Relaxed structures: AlN/In0.1875Al0.375Ga0.4375N on GaN(0001)

Each layer is strained to the substrate's lattice, and an alloy is one quasirandom cell.

A superlattice of the two layers (Al32Ga12In4N48), relaxed in r2SCAN:
96
Lattice="6.364 0 0 -3.182 5.5114 0 0 0 30.4133" pbc="T T T"
N 1.606 0.917 0.624
N 0.015 3.665 0.611
N 3.187 3.659 0.622
N 4.779 0.911 0.776
Al 0.022 1.838 1.216
Al 3.18 1.836 1.231
Al -1.579 4.583 1.175
Al 1.599 4.569 1.22
N 0.018 1.837 3.107
N 3.179 1.837 3.116
N -1.584 4.586 3.082
N 1.598 4.573 3.109
Al 4.781 0.912 3.645
Al 1.597 0.91 3.669
Al 0.005 3.669 3.669
Al 3.191 3.67 3.671
N 4.779 0.914 5.545
N 1.595 0.911 5.558
N 0.002 3.672 5.558
N 3.19 3.672 5.559
Al 0.003 1.832 6.113
Al 3.189 1.832 6.111
Al -1.586 4.589 6.123
Al 1.596 4.591 6.113
N 0.002 1.835 8.004
N 3.185 1.835 8.004
N -1.588 4.591 8.012
N 1.594 4.592 8.005
Al 1.593 0.918 8.568
Al 4.776 0.917 8.565
Al 0.004 3.672 8.568
Al 3.183 3.672 8.566
N 1.591 0.921 10.459
N 4.774 0.919 10.454
N 0.001 3.674 10.458
N 3.181 3.674 10.457
Al -0.002 1.837 11.021
Al 3.184 1.837 11.019
Al -1.591 4.593 11.015
Al 1.591 4.596 11.017
N -0.006 1.838 12.915
N 3.184 1.839 12.909
N -1.594 4.595 12.903
N 1.589 4.599 12.908
Al 1.589 0.919 13.463
Al 4.77 0.92 13.487
Al -0.004 3.68 13.463
Al 3.181 3.679 13.463
N 1.618 0.935 15.349
N 0.023 3.703 15.349
N 4.737 0.904 15.397
N 3.15 3.665 15.35
Al 3.164 1.858 15.938
Al 1.592 4.578 15.948
Ga 0.012 1.854 15.974
Ga -1.601 4.594 15.979
N 3.081 1.913 17.813
N 1.593 4.486 17.831
N 0.088 1.902 17.932
N -1.604 4.595 17.95
Ga 1.615 0.931 18.553
In 4.737 0.917 18.573
Ga 0.009 3.704 18.572
Ga 3.162 3.669 18.577
N 1.727 0.864 20.513
N 3.172 3.671 20.595
N 0.001 3.832 20.554
N 4.632 0.862 20.69
Al -1.604 4.619 21.149
In 0.019 1.841 21.231
Al 3.16 1.841 21.232
Al 1.594 4.602 21.199
N 1.678 4.642 23.083
N -1.699 4.702 23.063
N 3.126 1.821 23.171
N 0.021 1.717 23.355
Al 1.592 0.899 23.84
Ga 4.743 0.898 23.85
Ga 3.179 3.688 23.795
In -0.026 3.725 23.86
N 1.644 0.902 25.752
N 3.157 3.652 25.794
N 4.729 0.875 25.856
N 0.029 3.696 25.972
Ga 0.025 1.809 26.409
Al 3.167 1.835 26.391
Al 1.612 4.569 26.448
Ga -1.607 4.591 26.476
N 3.087 1.887 28.285
N 1.617 4.479 28.327
N 0.105 1.868 28.361
N -1.591 4.588 28.447
Ga 0.026 3.66 29.023
Ga 3.179 3.652 29.049
Ga 1.607 0.924 29.051
In 4.764 0.914 29.053

A superlattice of the two layers (Al33Ga10In5N48), relaxed in r2SCAN:
96
Lattice="6.364 0 0 -3.182 5.5114 0 0 0 30.4133" pbc="T T T"
N 3.173 1.834 0.593
N -1.582 4.589 0.555
N 1.591 4.573 0.587
N 0.008 1.833 0.796
Al 1.609 0.9 1.208
Al 4.757 0.901 1.187
Al 0.001 3.687 1.207
Al 3.189 3.671 1.157
N 1.607 0.903 3.091
N 4.76 0.905 3.078
N -0.001 3.689 3.091
N 3.188 3.673 3.058
Al 0 1.832 3.608
Al 3.186 1.835 3.64
Al 1.595 4.59 3.641
Al -1.591 4.588 3.651
N 0 1.835 5.509
N 3.184 1.84 5.527
N -1.594 4.589 5.535
N 1.596 4.59 5.527
Al 1.589 0.921 6.078
Al 4.776 0.919 6.078
Al 0.002 3.669 6.078
Al 3.182 3.672 6.093
N 1.59 0.922 7.969
N 4.774 0.92 7.968
N 0.002 3.674 7.969
N 3.18 3.674 7.979
Al -0.001 1.838 8.53
Al 3.183 1.836 8.532
Al -1.589 4.595 8.523
Al 1.589 4.597 8.531
N -0.003 1.84 10.419
N 3.183 1.838 10.423
N -1.59 4.598 10.407
N 1.588 4.6 10.421
Al 1.588 0.918 10.973
Al 4.774 0.923 10.992
Al -0.005 3.68 10.973
Al 3.185 3.682 10.964
N 3.187 3.687 12.846
N 1.585 0.917 12.86
N 4.774 0.926 12.893
N -0.01 3.683 12.86
Al 0.015 1.855 13.432
Al 3.163 1.859 13.404
Al -1.598 4.596 13.434
Al 1.592 4.578 13.414
N 0.09 1.903 15.322
N 3.081 1.914 15.27
N 1.593 4.486 15.289
N -1.605 4.594 15.343
Ga 1.607 0.927 15.976
In 4.748 0.923 16.004
Ga 0 3.7 15.994
Ga 3.169 3.673 16.013
N 1.722 0.862 17.935
N 3.173 3.672 18.025
N -0.004 3.83 17.976
N 4.633 0.864 18.117
Al -1.605 4.62 18.576
Al 1.591 4.602 18.617
In 0.019 1.842 18.658
Al 3.158 1.839 18.651
N 1.674 4.642 20.501
N -1.699 4.704 20.486
N 3.123 1.819 20.589
N 0.019 1.717 20.777
Ga 3.176 3.687 21.205
Al 1.59 0.9 21.26
Ga 4.741 0.898 21.268
In -0.028 3.724 21.28
N 1.642 0.904 23.171
N 3.157 3.652 23.195
N 4.732 0.877 23.273
N 0.03 3.695 23.392
Ga 0.026 1.81 23.838
Al 3.169 1.84 23.799
Ga -1.613 4.589 23.88
Al 1.618 4.569 23.856
N 3.092 1.902 25.686
N 1.631 4.479 25.727
N 0.107 1.872 25.805
N -1.6 4.585 25.84
Ga 1.63 0.915 26.442
Ga 0.028 3.688 26.413
In 4.75 0.908 26.458
Ga 3.181 3.654 26.475
N 1.748 0.846 28.403
N 0.023 3.827 28.387
N 3.192 3.665 28.491
N 4.661 0.845 28.579
Al -1.564 4.595 29.035
Al 3.185 1.831 29.1
In 0.045 1.855 29.083
Al 1.594 4.58 29.089
